Relaxed structures from a DFT study of Ga on P's site in InP (F-43m)

They can include metastable forms and reference structures, such as a clean host or a free molecule. Learned potentials proposed many of the starting structures, and made any amorphous part.

The perfect supercell (256 In and 256 P atoms), relaxed in HSE06:
512
Lattice="0 0 23.6267 0 23.6271 0 -23.6271 0 0" pbc="T T T"
In -17.72 0 0
In -11.814 0 0
In -5.907 0 0
In 0 0 0
In -20.674 2.953 0
In -14.767 2.953 0
In -8.86 2.953 0
In -2.953 2.953 0
In -17.72 5.907 0
In -11.814 5.907 0
In -5.907 5.907 0
In 0 5.907 0
In -20.674 8.86 0
In -14.767 8.86 0
In -8.86 8.86 0
In -2.953 8.86 0
In -17.72 11.814 0
In -11.814 11.814 0
In -5.907 11.814 0
In 0 11.814 0
In -20.674 14.767 0
In -14.767 14.767 0
In -8.86 14.767 0
In -2.953 14.767 0
In -17.72 17.72 0
In -11.814 17.72 0
In -5.907 17.72 0
In 0 17.72 0
In -20.674 20.674 0
In -14.767 20.674 0
In -8.86 20.674 0
In -2.953 20.674 0
P -22.15 1.477 1.477
P -16.244 1.477 1.477
P -10.337 1.477 1.477
P -4.43 1.477 1.477
P -19.197 4.43 1.477
P -13.29 4.43 1.477
P -7.383 4.43 1.477
P -1.477 4.43 1.477
P -22.15 7.383 1.477
P -16.244 7.383 1.477
P -10.337 7.383 1.477
P -4.43 7.383 1.477
P -19.197 10.337 1.477
P -13.29 10.337 1.477
P -7.383 10.337 1.477
P -1.477 10.337 1.477
P -22.15 13.29 1.477
P -16.244 13.29 1.477
P -10.337 13.29 1.477
P -4.43 13.29 1.477
P -19.197 16.244 1.477
P -13.29 16.244 1.477
P -7.383 16.244 1.477
P -1.477 16.244 1.477
P -22.15 19.197 1.477
P -16.244 19.197 1.477
P -10.337 19.197 1.477
P -4.43 19.197 1.477
P -19.197 22.15 1.477
P -13.29 22.15 1.477
P -7.383 22.15 1.477
P -1.477 22.15 1.477
In -20.674 0 2.953
In -14.767 0 2.953
In -8.86 0 2.953
In -2.953 0 2.953
In -17.72 2.953 2.953
In -11.814 2.953 2.953
In -5.907 2.953 2.953
In 0 2.953 2.953
In -20.674 5.907 2.953
In -14.767 5.907 2.953
In -8.86 5.907 2.953
In -2.953 5.907 2.953
In -17.72 8.86 2.953
In -11.814 8.86 2.953
In -5.907 8.86 2.953
In 0 8.86 2.953
In -20.674 11.814 2.953
In -14.767 11.814 2.953
In -8.86 11.814 2.953
In -2.953 11.814 2.953
In -17.72 14.767 2.953
In -11.814 14.767 2.953
In -5.907 14.767 2.953
In 0 14.767 2.953
In -20.674 17.72 2.953
In -14.767 17.72 2.953
In -8.86 17.72 2.953
In -2.953 17.72 2.953
In -17.72 20.674 2.953
In -11.814 20.674 2.953
In -5.907 20.674 2.953
In 0 20.674 2.953
P -19.197 1.477 4.43
P -13.29 1.477 4.43
P -7.383 1.477 4.43
P -1.477 1.477 4.43
P -22.15 4.43 4.43
P -16.244 4.43 4.43
P -10.337 4.43 4.43
P -4.43 4.43 4.43
P -19.197 7.383 4.43
P -13.29 7.383 4.43
P -7.383 7.383 4.43
P -1.477 7.383 4.43
P -22.15 10.337 4.43
P -16.244 10.337 4.43
P -10.337 10.337 4.43
P -4.43 10.337 4.43
P -19.197 13.29 4.43
P -13.29 13.29 4.43
P -7.383 13.29 4.43
P -1.477 13.29 4.43
P -22.15 16.244 4.43
P -16.244 16.244 4.43
P -10.337 16.244 4.43
P -4.43 16.244 4.43
P -19.197 19.197 4.43
P -13.29 19.197 4.43
P -7.383 19.197 4.43
P -1.477 19.197 4.43
P -22.15 22.15 4.43
P -16.244 22.15 4.43
P -10.337 22.15 4.43
P -4.43 22.15 4.43
In -17.72 0 5.907
In -11.814 0 5.907
In -5.907 0 5.907
In 0 0 5.907
In -20.674 2.953 5.907
In -14.767 2.953 5.907
In -8.86 2.953 5.907
In -2.953 2.953 5.907
In -17.72 5.907 5.907
In -11.814 5.907 5.907
In -5.907 5.907 5.907
In 0 5.907 5.907
In -20.674 8.86 5.907
In -14.767 8.86 5.907
In -8.86 8.86 5.907
In -2.953 8.86 5.907
In -17.72 11.814 5.907
In -11.814 11.814 5.907
In -5.907 11.814 5.907
In 0 11.814 5.907
In -20.674 14.767 5.907
In -14.767 14.767 5.907
In -8.86 14.767 5.907
In -2.953 14.767 5.907
In -17.72 17.72 5.907
In -11.814 17.72 5.907
In -5.907 17.72 5.907
In 0 17.72 5.907
In -20.674 20.674 5.907
In -14.767 20.674 5.907
In -8.86 20.674 5.907
In -2.953 20.674 5.907
P -22.15 1.477 7.383
P -16.244 1.477 7.383
P -10.337 1.477 7.383
P -4.43 1.477 7.383
P -19.197 4.43 7.383
P -13.29 4.43 7.383
P -7.383 4.43 7.383
P -1.477 4.43 7.383
P -22.15 7.383 7.383
P -16.244 7.383 7.383
P -10.337 7.383 7.383
P -4.43 7.383 7.383
P -19.197 10.337 7.383
P -13.29 10.337 7.383
P -7.383 10.337 7.383
P -1.477 10.337 7.383
P -22.15 13.29 7.383
P -16.244 13.29 7.383
P -10.337 13.29 7.383
P -4.43 13.29 7.383
P -19.197 16.244 7.383
P -13.29 16.244 7.383
P -7.383 16.244 7.383
P -1.477 16.244 7.383
P -22.15 19.197 7.383
P -16.244 19.197 7.383
P -10.337 19.197 7.383
P -4.43 19.197 7.383
P -19.197 22.15 7.383
P -13.29 22.15 7.383
P -7.383 22.15 7.383
P -1.477 22.15 7.383
In -20.674 0 8.86
In -14.767 0 8.86
In -8.86 0 8.86
In -2.953 0 8.86
In -17.72 2.953 8.86
In -11.814 2.953 8.86
In -5.907 2.953 8.86
In 0 2.953 8.86
In -20.674 5.907 8.86
In -14.767 5.907 8.86
In -8.86 5.907 8.86
In -2.953 5.907 8.86
In -17.72 8.86 8.86
In -11.814 8.86 8.86
In -5.907 8.86 8.86
In 0 8.86 8.86
In -20.674 11.814 8.86
In -14.767 11.814 8.86
In -8.86 11.814 8.86
In -2.953 11.814 8.86
In -17.72 14.767 8.86
In -11.814 14.767 8.86
In -5.907 14.767 8.86
In 0 14.767 8.86
In -20.674 17.72 8.86
In -14.767 17.72 8.86
In -8.86 17.72 8.86
In -2.953 17.72 8.86
In -17.72 20.674 8.86
In -11.814 20.674 8.86
In -5.907 20.674 8.86
In 0 20.674 8.86
P -19.197 1.477 10.337
P -13.29 1.477 10.337
P -7.383 1.477 10.337
P -1.477 1.477 10.337
P -22.15 4.43 10.337
P -16.244 4.43 10.337
P -10.337 4.43 10.337
P -4.43 4.43 10.337
P -19.197 7.383 10.337
P -13.29 7.383 10.337
P -7.383 7.383 10.337
P -1.477 7.383 10.337
P -22.15 10.337 10.337
P -16.244 10.337 10.337
P -10.337 10.337 10.337
P -4.43 10.337 10.337
P -19.197 13.29 10.337
P -13.29 13.29 10.337
P -7.383 13.29 10.337
P -1.477 13.29 10.337
P -22.15 16.244 10.337
P -16.244 16.244 10.337
P -10.337 16.244 10.337
P -4.43 16.244 10.337
P -19.197 19.197 10.337
P -13.29 19.197 10.337
P -7.383 19.197 10.337
P -1.477 19.197 10.337
P -22.15 22.15 10.337
P -16.244 22.15 10.337
P -10.337 22.15 10.337
P -4.43 22.15 10.337
In -17.72 0 11.813
In -11.814 0 11.813
In -5.907 0 11.813
In 0 0 11.813
In -20.674 2.953 11.813
In -14.767 2.953 11.813
In -8.86 2.953 11.813
In -2.953 2.953 11.813
In -17.72 5.907 11.813
In -11.814 5.907 11.813
In -5.907 5.907 11.813
In 0 5.907 11.813
In -20.674 8.86 11.813
In -14.767 8.86 11.813
In -8.86 8.86 11.813
In -2.953 8.86 11.813
In -17.72 11.814 11.813
In -11.814 11.814 11.813
In -5.907 11.814 11.813
In 0 11.814 11.813
In -20.674 14.767 11.813
In -14.767 14.767 11.813
In -8.86 14.767 11.813
In -2.953 14.767 11.813
In -17.72 17.72 11.813
In -11.814 17.72 11.813
In -5.907 17.72 11.813
In 0 17.72 11.813
In -20.674 20.674 11.813
In -14.767 20.674 11.813
In -8.86 20.674 11.813
In -2.953 20.674 11.813
P -22.15 1.477 13.29
P -16.244 1.477 13.29
P -10.337 1.477 13.29
P -4.43 1.477 13.29
P -19.197 4.43 13.29
P -13.29 4.43 13.29
P -7.383 4.43 13.29
P -1.477 4.43 13.29
P -22.15 7.383 13.29
P -16.244 7.383 13.29
P -10.337 7.383 13.29
P -4.43 7.383 13.29
P -19.197 10.337 13.29
P -13.29 10.337 13.29
P -7.383 10.337 13.29
P -1.477 10.337 13.29
P -22.15 13.29 13.29
P -16.244 13.29 13.29
P -10.337 13.29 13.29
P -4.43 13.29 13.29
P -19.197 16.244 13.29
P -13.29 16.244 13.29
P -7.383 16.244 13.29
P -1.477 16.244 13.29
P -22.15 19.197 13.29
P -16.244 19.197 13.29
P -10.337 19.197 13.29
P -4.43 19.197 13.29
P -19.197 22.15 13.29
P -13.29 22.15 13.29
P -7.383 22.15 13.29
P -1.477 22.15 13.29
In -20.674 0 14.767
In -14.767 0 14.767
In -8.86 0 14.767
In -2.953 0 14.767
In -17.72 2.953 14.767
In -11.814 2.953 14.767
In -5.907 2.953 14.767
In 0 2.953 14.767
In -20.674 5.907 14.767
In -14.767 5.907 14.767
In -8.86 5.907 14.767
In -2.953 5.907 14.767
In -17.72 8.86 14.767
In -11.814 8.86 14.767
In -5.907 8.86 14.767
In 0 8.86 14.767
In -20.674 11.814 14.767
In -14.767 11.814 14.767
In -8.86 11.814 14.767
In -2.953 11.814 14.767
In -17.72 14.767 14.767
In -11.814 14.767 14.767
In -5.907 14.767 14.767
In 0 14.767 14.767
In -20.674 17.72 14.767
In -14.767 17.72 14.767
In -8.86 17.72 14.767
In -2.953 17.72 14.767
In -17.72 20.674 14.767
In -11.814 20.674 14.767
In -5.907 20.674 14.767
In 0 20.674 14.767
P -19.197 1.477 16.243
P -13.29 1.477 16.243
P -7.383 1.477 16.243
P -1.477 1.477 16.243
P -22.15 4.43 16.243
P -16.244 4.43 16.243
P -10.337 4.43 16.243
P -4.43 4.43 16.243
P -19.197 7.383 16.243
P -13.29 7.383 16.243
P -7.383 7.383 16.243
P -1.477 7.383 16.243
P -22.15 10.337 16.243
P -16.244 10.337 16.243
P -10.337 10.337 16.243
P -4.43 10.337 16.243
P -19.197 13.29 16.243
P -13.29 13.29 16.243
P -7.383 13.29 16.243
P -1.477 13.29 16.243
P -22.15 16.244 16.243
P -16.244 16.244 16.243
P -10.337 16.244 16.243
P -4.43 16.244 16.243
P -19.197 19.197 16.243
P -13.29 19.197 16.243
P -7.383 19.197 16.243
P -1.477 19.197 16.243
P -22.15 22.15 16.243
P -16.244 22.15 16.243
P -10.337 22.15 16.243
P -4.43 22.15 16.243
In -17.72 0 17.72
In -11.814 0 17.72
In -5.907 0 17.72
In 0 0 17.72
In -20.674 2.953 17.72
In -14.767 2.953 17.72
In -8.86 2.953 17.72
In -2.953 2.953 17.72
In -17.72 5.907 17.72
In -11.814 5.907 17.72
In -5.907 5.907 17.72
In 0 5.907 17.72
In -20.674 8.86 17.72
In -14.767 8.86 17.72
In -8.86 8.86 17.72
In -2.953 8.86 17.72
In -17.72 11.814 17.72
In -11.814 11.814 17.72
In -5.907 11.814 17.72
In 0 11.814 17.72
In -20.674 14.767 17.72
In -14.767 14.767 17.72
In -8.86 14.767 17.72
In -2.953 14.767 17.72
In -17.72 17.72 17.72
In -11.814 17.72 17.72
In -5.907 17.72 17.72
In 0 17.72 17.72
In -20.674 20.674 17.72
In -14.767 20.674 17.72
In -8.86 20.674 17.72
In -2.953 20.674 17.72
P -22.15 1.477 19.197
P -16.244 1.477 19.197
P -10.337 1.477 19.197
P -4.43 1.477 19.197
P -19.197 4.43 19.197
P -13.29 4.43 19.197
P -7.383 4.43 19.197
P -1.477 4.43 19.197
P -22.15 7.383 19.197
P -16.244 7.383 19.197
P -10.337 7.383 19.197
P -4.43 7.383 19.197
P -19.197 10.337 19.197
P -13.29 10.337 19.197
P -7.383 10.337 19.197
P -1.477 10.337 19.197
P -22.15 13.29 19.197
P -16.244 13.29 19.197
P -10.337 13.29 19.197
P -4.43 13.29 19.197
P -19.197 16.244 19.197
P -13.29 16.244 19.197
P -7.383 16.244 19.197
P -1.477 16.244 19.197
P -22.15 19.197 19.197
P -16.244 19.197 19.197
P -10.337 19.197 19.197
P -4.43 19.197 19.197
P -19.197 22.15 19.197
P -13.29 22.15 19.197
P -7.383 22.15 19.197
P -1.477 22.15 19.197
In -20.674 0 20.673
In -14.767 0 20.673
In -8.86 0 20.673
In -2.953 0 20.673
In -17.72 2.953 20.673
In -11.814 2.953 20.673
In -5.907 2.953 20.673
In 0 2.953 20.673
In -20.674 5.907 20.673
In -14.767 5.907 20.673
In -8.86 5.907 20.673
In -2.953 5.907 20.673
In -17.72 8.86 20.673
In -11.814 8.86 20.673
In -5.907 8.86 20.673
In 0 8.86 20.673
In -20.674 11.814 20.673
In -14.767 11.814 20.673
In -8.86 11.814 20.673
In -2.953 11.814 20.673
In -17.72 14.767 20.673
In -11.814 14.767 20.673
In -5.907 14.767 20.673
In 0 14.767 20.673
In -20.674 17.72 20.673
In -14.767 17.72 20.673
In -8.86 17.72 20.673
In -2.953 17.72 20.673
In -17.72 20.674 20.673
In -11.814 20.674 20.673
In -5.907 20.674 20.673
In 0 20.674 20.673
P -19.197 1.477 22.15
P -13.29 1.477 22.15
P -7.383 1.477 22.15
P -1.477 1.477 22.15
P -22.15 4.43 22.15
P -16.244 4.43 22.15
P -10.337 4.43 22.15
P -4.43 4.43 22.15
P -19.197 7.383 22.15
P -13.29 7.383 22.15
P -7.383 7.383 22.15
P -1.477 7.383 22.15
P -22.15 10.337 22.15
P -16.244 10.337 22.15
P -10.337 10.337 22.15
P -4.43 10.337 22.15
P -19.197 13.29 22.15
P -13.29 13.29 22.15
P -7.383 13.29 22.15
P -1.477 13.29 22.15
P -22.15 16.244 22.15
P -16.244 16.244 22.15
P -10.337 16.244 22.15
P -4.43 16.244 22.15
P -19.197 19.197 22.15
P -13.29 19.197 22.15
P -7.383 19.197 22.15
P -1.477 19.197 22.15
P -22.15 22.15 22.15
P -16.244 22.15 22.15
P -10.337 22.15 22.15
P -4.43 22.15 22.15

A periodic cell (1 Ga, 108 In and 107 P atoms, charge +1, net moment 3 μB), relaxed in HSE06:
216
Lattice="0 0 17.7201 0 17.7203 0 -17.7203 0 0" pbc="T T T"
In 0.002 0.019 0.001
In -14.769 8.839 0.001
In -11.792 11.816 0
In -2.973 14.766 0.001
P -16.244 1.486 1.476
P -10.327 1.487 1.482
P -4.44 1.487 1.471
P -13.288 4.43 1.477
P -7.383 4.43 1.477
P -1.479 4.43 1.476
P -16.243 7.373 1.476
P -10.327 7.374 1.471
P -4.44 7.374 1.482
P -13.263 10.31 1.462
P -7.383 10.335 1.477
P -1.504 10.31 1.491
Ga -16.246 13.294 1.473
P -10.327 13.29 1.476
P -4.44 13.291 1.476
P -7.383 16.246 1.476
P -13.263 16.271 1.49
P -1.502 16.27 1.464
In -14.768 0.021 2.952
In -8.856 0.002 2.955
In -2.978 0.025 2.963
In -11.811 2.958 2.955
In -5.911 2.958 2.956
In -0.003 2.96 2.956
In -14.763 5.9 2.956
In -8.856 5.903 2.956
In -2.955 5.903 2.955
In -11.789 8.836 2.963
In 0.001 8.839 2.951
In -5.911 8.858 2.955
In -8.854 11.81 2.956
In -2.974 11.815 2.952
In -11.792 14.766 2.951
In -5.913 14.77 2.956
In -14.65 11.696 3.07
In -0.113 14.88 3.068
P -13.287 1.48 4.433
P -7.383 1.479 4.432
P -1.479 1.481 4.432
P -16.243 4.43 4.432
P -10.335 4.43 4.432
P -4.432 4.431 4.432
P -13.288 7.379 4.432
P -7.383 7.382 4.432
P -1.479 7.38 4.433
P -10.332 10.335 4.432
P -4.434 10.334 4.433
P -7.383 13.29 4.432
P -10.333 16.246 4.433
P -4.435 16.246 4.432
P -16.258 10.31 4.456
P -13.263 13.305 4.456
P -1.504 13.276 4.457
P -16.229 16.271 4.457
In -11.811 0.002 5.909
In -5.911 0.005 5.911
In -0.011 0.025 5.931
In -14.764 2.958 5.909
In -8.859 2.954 5.909
In -2.958 2.958 5.911
In -11.809 5.903 5.911
In -5.907 5.906 5.909
In -0.001 5.903 5.909
In -14.757 8.836 5.931
In -8.856 8.856 5.911
In -2.955 8.858 5.909
In -11.789 11.804 5.931
In -5.911 11.811 5.909
In 0.001 11.816 5.928
In -14.769 14.766 5.928
In -8.856 14.769 5.909
In -2.978 14.778 5.931
P -16.238 1.487 7.393
P -10.336 1.477 7.384
P -4.431 1.478 7.384
P -13.288 4.43 7.385
P -7.383 4.43 7.384
P -1.478 4.43 7.385
P -16.248 7.374 7.393
P -10.335 7.382 7.384
P -4.43 7.383 7.384
P -13.288 10.335 7.387
P -7.383 10.335 7.385
P -1.479 10.334 7.387
P -16.243 13.29 7.393
P -10.327 13.295 7.393
P -4.44 13.285 7.393
P -13.287 16.246 7.387
P -7.383 16.246 7.385
P -1.478 16.246 7.388
In -14.765 0.002 8.864
In -8.859 0.003 8.86
In -2.958 0.005 8.864
In -11.811 2.954 8.86
In -5.908 2.955 8.861
In -0.004 2.958 8.865
In -14.763 5.903 8.864
In -8.859 5.906 8.861
In -2.956 5.906 8.86
In -11.809 8.856 8.863
In -5.907 8.858 8.86
In -0.001 8.858 8.864
In -14.763 11.81 8.866
In -8.856 11.81 8.864
In -2.955 11.812 8.864
In -11.811 14.769 8.864
In -5.911 14.771 8.865
In -0.003 14.77 8.867
P -13.288 1.479 10.336
P -7.383 1.478 10.336
P -1.478 1.479 10.337
P -16.243 4.43 10.336
P -10.336 4.43 10.336
P -4.431 4.43 10.336
P -13.288 7.382 10.336
P -7.383 7.383 10.336
P -1.478 7.382 10.336
P -16.243 10.335 10.337
P -10.335 10.335 10.336
P -4.432 10.335 10.336
P -13.288 13.29 10.337
P -7.383 13.29 10.336
P -1.479 13.29 10.337
P -16.243 16.246 10.337
P -10.335 16.246 10.336
P -4.432 16.246 10.337
In -11.809 0.005 11.809
In -5.907 0.003 11.813
In -0.002 0.002 11.81
In -14.764 2.958 11.808
In -8.859 2.955 11.812
In -2.956 2.954 11.813
In -11.811 5.907 11.812
In -5.908 5.906 11.812
In -0.004 5.902 11.808
In -14.764 8.858 11.809
In -8.859 8.858 11.812
In -2.958 8.856 11.809
In -11.811 11.811 11.809
In -5.911 11.811 11.809
In -0.003 11.811 11.807
In -14.764 14.77 11.807
In -8.855 14.771 11.808
In -2.955 14.769 11.81
P -16.249 1.487 13.28
P -10.335 1.478 13.289
P -4.43 1.477 13.289
P -13.288 4.431 13.288
P -7.383 4.43 13.289
P -1.478 4.43 13.288
P -16.238 7.374 13.28
P -10.336 7.383 13.289
P -4.431 7.382 13.289
P -13.287 10.334 13.286
P -7.383 10.335 13.288
P -1.479 10.335 13.285
P -16.244 13.291 13.28
P -10.327 13.285 13.28
P -4.44 13.296 13.28
P -13.288 16.246 13.285
P -7.383 16.246 13.288
P -1.479 16.246 13.287
In -14.757 0.025 14.741
In -0.011 8.835 14.741
In -14.768 11.815 14.745
In -2.978 11.804 14.742
In -11.788 14.778 14.741
In 0.002 14.766 14.747
In -8.856 0.005 14.762
In -2.955 0.002 14.765
In -11.809 2.958 14.762
In -5.907 2.954 14.764
In -0.002 2.957 14.764
In -14.765 5.903 14.765
In -8.859 5.906 14.764
In -2.958 5.903 14.762
In -11.811 8.858 14.764
In -5.911 8.856 14.762
In -8.856 11.811 14.765
In -5.91 14.769 14.764
P -13.288 1.481 16.241
P -7.383 1.479 16.241
P -1.479 1.48 16.241
P -16.243 4.43 16.241
P -10.335 4.43 16.241
P -4.432 4.43 16.241
P -13.287 7.38 16.241
P -7.383 7.382 16.241
P -1.478 7.379 16.241
P -16.229 10.31 16.216
P -10.333 10.334 16.24
P -4.435 10.335 16.241
P -13.263 13.276 16.216
P -7.383 13.29 16.241
P -1.502 13.303 16.217
P -10.332 16.246 16.241
P -4.433 16.246 16.241
P -16.256 16.27 16.217
In -0.113 11.699 17.607
In -14.652 14.88 17.607
In -11.788 0.025 17.709
In -5.91 0.002 17.718
In -14.764 2.96 17.717
In -8.855 2.958 17.716
In -2.955 2.957 17.718
In -11.811 5.903 17.718
In -5.911 5.902 17.716
In -0.003 5.9 17.717
In -2.978 8.835 17.709
In -8.856 8.858 17.718
In -5.913 11.811 17.717
In -8.853 14.77 17.717

A periodic cell (1 Ga, 108 In and 107 P atoms, net moment 2 μB), relaxed in HSE06:
216
Lattice="0 0 17.7201 0 17.7203 0 -17.7203 0 0" pbc="T T T"
In -5.91 -0.001 -0.001
In -8.863 2.95 0.004
In -11.809 5.91 0
In -14.767 8.864 -0.001
In -8.863 8.863 -0.001
In -17.716 11.817 0.004
In -11.814 11.816 0.001
In -5.909 11.816 -0.001
In -14.755 14.777 0.022
In -8.861 14.766 0.001
In -2.957 14.764 0
In -11.82 17.706 0.023
P -1.533 4.484 1.449
Ga -16.193 1.422 1.529
P -10.336 1.473 1.481
P -4.434 1.478 1.475
P -13.288 4.428 1.482
P -7.386 4.431 1.476
P -16.245 7.387 1.475
P -10.335 7.385 1.48
P -4.449 7.402 1.468
P -13.289 10.337 1.478
P -7.381 10.334 1.474
P -1.477 10.339 1.476
P -16.239 13.291 1.481
P -10.314 13.267 1.476
P -4.432 13.288 1.479
P -13.242 16.197 1.507
P -7.383 16.242 1.478
P -1.475 16.243 1.479
In -2.956 0.001 2.949
In -11.819 2.931 2.967
In -5.91 2.954 2.954
In -0.095 3.042 2.956
In -14.77 5.908 2.95
In -8.861 5.905 2.956
In -2.987 5.94 2.958
In -11.814 8.86 2.956
In -5.913 8.867 2.956
In 0 8.864 2.954
In -14.761 11.815 2.959
In -8.849 11.802 2.958
In -2.95 11.816 2.956
In -11.777 14.731 2.967
In -17.697 14.778 2.965
In -5.907 14.766 2.955
In -14.709 17.677 3.006
In -8.861 17.715 2.959
P -7.383 1.476 4.431
P -1.477 1.47 4.433
P -16.239 4.427 4.431
P -10.339 4.427 4.428
P -4.432 4.43 4.43
P -13.291 7.381 4.429
P -7.382 7.382 4.43
P -1.477 7.385 4.43
P -16.242 10.337 4.431
P -10.331 10.329 4.433
P -4.427 10.337 4.43
P -13.278 13.275 4.442
P -7.376 13.284 4.433
P -1.472 13.295 4.426
P -10.321 16.231 4.443
P -4.429 16.244 4.43
P -13.237 1.448 4.482
P -16.211 16.199 4.475
In -14.753 2.931 5.899
In -8.861 2.952 5.907
In -2.958 2.953 5.911
In -11.814 5.902 5.906
In -5.908 5.907 5.908
In 0 5.91 5.91
In -14.765 8.86 5.906
In -8.858 8.855 5.91
In -2.952 8.862 5.908
In -11.805 11.802 5.915
In -5.901 11.811 5.91
In 0.002 11.816 5.906
In -14.754 14.732 5.941
In -8.848 14.758 5.915
In -2.948 14.767 5.906
In -17.697 17.707 5.898
In -11.774 17.706 5.946
In -5.907 17.718 5.907
P -16.239 1.473 7.384
P -10.312 1.478 7.408
P -4.432 1.474 7.386
P -13.293 4.427 7.381
P -7.384 4.431 7.382
P -1.475 4.428 7.382
P -16.241 7.385 7.385
P -10.337 7.379 7.383
P -4.43 7.384 7.381
P -13.287 10.329 7.389
P -7.381 10.335 7.384
P -1.476 10.338 7.381
P -16.244 13.268 7.405
P -10.331 13.284 7.389
P -4.425 13.29 7.383
P -13.277 16.231 7.399
P -7.376 16.24 7.389
P -1.472 16.246 7.38
In -17.716 2.95 8.857
In -11.813 2.952 8.859
In -5.909 2.955 8.858
In -14.764 5.904 8.859
In -8.86 5.906 8.86
In -2.954 5.908 8.855
In -11.81 8.855 8.863
In -5.906 8.86 8.86
In -0.001 8.863 8.857
In -14.762 11.802 8.871
In -8.856 11.809 8.864
In -2.952 11.814 8.859
In -11.805 14.758 8.872
In -5.901 14.763 8.862
In 0.002 14.766 8.858
In -14.761 17.715 8.859
In -8.848 17.715 8.873
In -2.95 17.717 8.858
P -13.289 1.476 10.337
P -7.381 1.48 10.339
P -1.477 1.477 10.334
P -16.244 4.43 10.334
P -10.338 4.431 10.336
P -4.434 4.434 10.33
P -13.29 7.382 10.338
P -7.385 7.384 10.335
P -1.48 7.388 10.33
P -16.246 10.335 10.339
P -10.336 10.335 10.339
P -4.431 10.339 10.335
P -13.287 13.284 10.344
P -7.381 13.289 10.339
P -1.477 13.291 10.335
P -16.242 16.242 10.337
P -10.331 16.24 10.344
P -4.428 16.243 10.337
In -0.001 -0.001 11.81
In -14.767 2.954 11.81
In -8.862 2.955 11.81
In -2.959 2.956 11.802
In -11.812 5.906 11.812
In -5.91 5.909 11.81
In -0.003 5.912 11.802
In -14.764 8.867 11.807
In -8.86 8.859 11.814
In -2.955 8.863 11.81
In -11.81 11.811 11.819
In -5.906 11.813 11.814
In -0.001 11.816 11.811
In -14.765 14.767 11.813
In -8.858 14.763 11.819
In -2.953 14.765 11.811
In -11.814 17.718 11.813
In -5.914 17.717 11.806
P -16.245 1.478 13.287
P -10.334 1.474 13.288
P -4.45 1.486 13.27
P -13.29 4.43 13.289
P -7.39 4.434 13.286
P -1.488 4.442 13.273
P -16.253 7.402 13.272
P -10.34 7.384 13.29
P -4.435 7.389 13.285
P -13.29 10.337 13.293
P -7.385 10.339 13.289
P -1.48 10.343 13.286
P -16.241 13.289 13.288
P -10.337 13.29 13.294
P -4.43 13.292 13.289
P -13.291 16.244 13.292
P -7.383 16.243 13.292
P -1.477 16.243 13.288
In -0.012 2.964 14.74
In -14.763 5.939 14.734
In -2.989 17.715 14.731
In -14.771 0.001 14.765
In -11.809 2.953 14.762
In -5.918 2.956 14.761
In -8.865 5.908 14.765
In -2.96 5.913 14.76
In -11.812 8.862 14.768
In -5.91 8.863 14.765
In -0.003 8.871 14.762
In -14.764 11.816 14.77
In -8.861 11.814 14.768
In -2.954 11.818 14.765
In -11.814 14.767 14.771
In -5.909 14.765 14.767
In 0 14.764 14.764
In -8.861 17.717 14.769
P -13.287 1.469 16.243
P -7.386 1.477 16.243
P -1.536 1.505 16.184
P -10.338 4.428 16.245
P -4.447 4.442 16.231
P -16.271 4.483 16.19
P -13.29 7.384 16.243
P -7.39 7.388 16.239
P -1.488 7.399 16.232
P -16.244 10.339 16.243
P -10.339 10.338 16.243
P -4.434 10.343 16.239
P -13.294 13.295 16.248
P -7.385 13.291 16.243
P -1.475 13.292 16.245
P -16.242 16.244 16.246
P -10.339 16.246 16.247
P -4.432 16.243 16.243
In -0.092 0.008 17.629
In -14.759 3.043 17.627
In -2.981 2.964 17.708
In -5.918 5.913 17.717
In -0.01 5.932 17.71
In -2.958 8.871 17.717
